Relaxed structures from a DFT study of interstitial Si in TiSi2 (Cmcm)

They can include metastable forms and reference structures, such as a clean host or a free molecule. Learned potentials proposed many of the starting structures, and made any amorphous part.

A periodic cell (72 Si and 36 Ti atoms), relaxed in r2SCAN:
108
Lattice="10.5808 0 0 0 0 10.6955 0 -13.514 0" pbc="T T T"
Si 1.764 -12.726 0.891
Si 5.29 -12.726 0.891
Si 8.817 -12.726 0.891
Si 0 -10.139 0.891
Si 3.527 -10.139 0.891
Si 7.054 -10.139 0.891
Ti 1.764 -8.152 0.891
Ti 5.29 -8.152 0.891
Ti 8.817 -8.152 0.891
Si 0 -5.969 0.891
Si 3.527 -5.969 0.891
Si 7.054 -5.969 0.891
Si 1.764 -3.382 0.891
Si 5.29 -3.382 0.891
Si 8.817 -3.382 0.891
Ti 0 -1.395 0.891
Ti 3.527 -1.395 0.891
Ti 7.054 -1.395 0.891
Ti 0 -12.119 2.674
Ti 3.527 -12.119 2.674
Ti 7.054 -12.119 2.674
Si 1.764 -10.132 2.674
Si 5.29 -10.132 2.674
Si 8.817 -10.132 2.674
Si 0 -7.545 2.674
Si 3.527 -7.545 2.674
Si 7.054 -7.545 2.674
Ti 1.764 -5.362 2.674
Ti 5.29 -5.362 2.674
Ti 8.817 -5.362 2.674
Si 0 -3.375 2.674
Si 3.527 -3.375 2.674
Si 7.054 -3.375 2.674
Si 1.764 -0.788 2.674
Si 5.29 -0.788 2.674
Si 8.817 -0.788 2.674
Si 1.764 -12.726 4.457
Si 5.29 -12.726 4.457
Si 8.817 -12.726 4.457
Si 0 -10.139 4.457
Si 3.527 -10.139 4.457
Si 7.054 -10.139 4.457
Ti 1.764 -8.152 4.457
Ti 5.29 -8.152 4.457
Ti 8.817 -8.152 4.457
Si 0 -5.969 4.457
Si 3.527 -5.969 4.457
Si 7.054 -5.969 4.457
Si 1.764 -3.382 4.457
Si 5.29 -3.382 4.457
Si 8.817 -3.382 4.457
Ti 0 -1.395 4.457
Ti 3.527 -1.395 4.457
Ti 7.054 -1.395 4.457
Ti 0 -12.119 6.239
Ti 3.527 -12.119 6.239
Ti 7.054 -12.119 6.239
Si 1.764 -10.132 6.239
Si 5.29 -10.132 6.239
Si 8.817 -10.132 6.239
Si 0 -7.545 6.239
Si 3.527 -7.545 6.239
Si 7.054 -7.545 6.239
Ti 1.764 -5.362 6.239
Ti 5.29 -5.362 6.239
Ti 8.817 -5.362 6.239
Si 0 -3.375 6.239
Si 3.527 -3.375 6.239
Si 7.054 -3.375 6.239
Si 1.764 -0.788 6.239
Si 5.29 -0.788 6.239
Si 8.817 -0.788 6.239
Si 1.764 -12.726 8.022
Si 5.29 -12.726 8.022
Si 8.817 -12.726 8.022
Si 0 -10.139 8.022
Si 3.527 -10.139 8.022
Si 7.054 -10.139 8.022
Ti 1.764 -8.152 8.022
Ti 5.29 -8.152 8.022
Ti 8.817 -8.152 8.022
Si 0 -5.969 8.022
Si 3.527 -5.969 8.022
Si 7.054 -5.969 8.022
Si 1.764 -3.382 8.022
Si 5.29 -3.382 8.022
Si 8.817 -3.382 8.022
Ti 0 -1.395 8.022
Ti 3.527 -1.395 8.022
Ti 7.054 -1.395 8.022
Ti 0 -12.119 9.804
Ti 3.527 -12.119 9.804
Ti 7.054 -12.119 9.804
Si 1.764 -10.132 9.804
Si 5.29 -10.132 9.804
Si 8.817 -10.132 9.804
Si 0 -7.545 9.804
Si 3.527 -7.545 9.804
Si 7.054 -7.545 9.804
Ti 1.764 -5.362 9.804
Ti 5.29 -5.362 9.804
Ti 8.817 -5.362 9.804
Si 0 -3.375 9.804
Si 3.527 -3.375 9.804
Si 7.054 -3.375 9.804
Si 1.764 -0.788 9.804
Si 5.29 -0.788 9.804
Si 8.817 -0.788 9.804

A periodic cell (73 Si and 36 Ti atoms), relaxed in r2SCAN:
109
Lattice="10.5808 0 0 0 0 10.6955 0 -13.514 0" pbc="T T T"
Si 1.763 -12.765 0.874
Si 5.279 -12.72 0.883
Si 8.829 -12.72 0.883
Si 3.572 -10.128 0.931
Si 7.053 -10.136 0.918
Si 10.536 -10.128 0.931
Ti 1.763 -8.105 0.927
Ti 5.299 -8.145 0.9
Ti 8.808 -8.145 0.9
Si 3.535 -5.952 0.893
Si 10.572 -5.952 0.893
Si 7.053 -5.947 0.895
Si 1.763 -3.4 0.9
Si 5.297 -3.388 0.892
Si 8.81 -3.388 0.892
Ti 3.544 -1.414 0.907
Ti 7.054 -1.395 0.891
Ti 10.563 -1.414 0.907
Ti 0.005 -12.117 2.674
Ti 3.522 -12.117 2.674
Ti 7.054 -12.121 2.674
Si 1.763 -10.132 2.674
Si 5.312 -10.135 2.674
Si 8.795 -10.135 2.674
Si 3.547 -7.528 2.674
Si 7.053 -7.531 2.674
Si 10.56 -7.528 2.674
Ti 1.763 -5.372 2.674
Ti 5.293 -5.36 2.674
Ti 8.814 -5.36 2.674
Si 3.533 -3.388 2.674
Si 7.053 -3.371 2.674
Si 10.574 -3.388 2.674
Si 1.763 -0.799 2.674
Si 5.3 -0.777 2.674
Si 8.807 -0.777 2.674
Si 3.572 -10.128 4.417
Si 7.053 -10.136 4.43
Si 10.536 -10.128 4.417
Ti 1.763 -8.105 4.42
Ti 5.299 -8.145 4.448
Ti 8.808 -8.145 4.448
Si 1.763 -3.4 4.447
Ti 3.544 -1.414 4.44
Ti 10.563 -1.414 4.44
Si 1.763 -12.765 4.473
Si 5.279 -12.72 4.464
Si 8.829 -12.72 4.464
Si 3.535 -5.952 4.455
Si 10.572 -5.952 4.455
Si 7.053 -5.947 4.452
Si 5.297 -3.388 4.455
Si 8.81 -3.388 4.455
Ti 7.054 -1.396 4.457
Si 1.763 -10.028 5.966
Ti 7.054 -12.107 6.233
Si 5.33 -10.116 6.188
Si 8.777 -10.116 6.188
Si 3.531 -7.535 6.234
Si 7.053 -7.523 6.225
Si 10.576 -7.535 6.234
Ti 1.763 -5.375 6.234
Ti 5.291 -5.367 6.236
Ti 8.816 -5.367 6.236
Si 3.533 -3.404 6.231
Si 7.053 -3.379 6.235
Si 10.575 -3.404 6.231
Si 1.763 -0.978 6.162
Si 5.292 -0.793 6.233
Si 8.815 -0.793 6.233
Ti 0.035 -12.081 6.279
Ti 3.492 -12.081 6.279
Si 1.763 -13.171 8.021
Si 5.3 -12.743 8.021
Si 8.807 -12.743 8.021
Si 1.763 -10.964 8.021
Si 7.054 -10.131 8.021
Si 3.809 -10.029 8.021
Si 10.298 -10.029 8.021
Ti 1.763 -8.213 8.022
Ti 5.326 -8.101 8.021
Ti 8.781 -8.101 8.021
Si 0.003 -5.966 8.021
Si 3.523 -5.966 8.021
Si 7.054 -5.95 8.021
Si 1.763 -3.43 8.021
Si 5.298 -3.401 8.021
Si 8.809 -3.401 8.021
Ti 3.549 -1.455 8.021
Ti 10.558 -1.455 8.021
Ti 7.054 -1.401 8.021
Ti 0.035 -12.081 9.764
Ti 3.492 -12.081 9.764
Ti 7.054 -12.106 9.81
Si 3.531 -7.535 9.809
Si 7.053 -7.522 9.818
Si 10.576 -7.535 9.809
Ti 1.763 -5.375 9.809
Ti 5.291 -5.367 9.807
Ti 8.816 -5.367 9.807
Si 3.533 -3.404 9.812
Si 7.053 -3.379 9.808
Si 10.575 -3.404 9.812
Si 5.292 -0.793 9.81
Si 8.815 -0.793 9.81
Si 5.33 -10.116 9.855
Si 8.777 -10.116 9.855
Si 1.763 -0.978 9.882
Si 1.763 -10.028 10.077
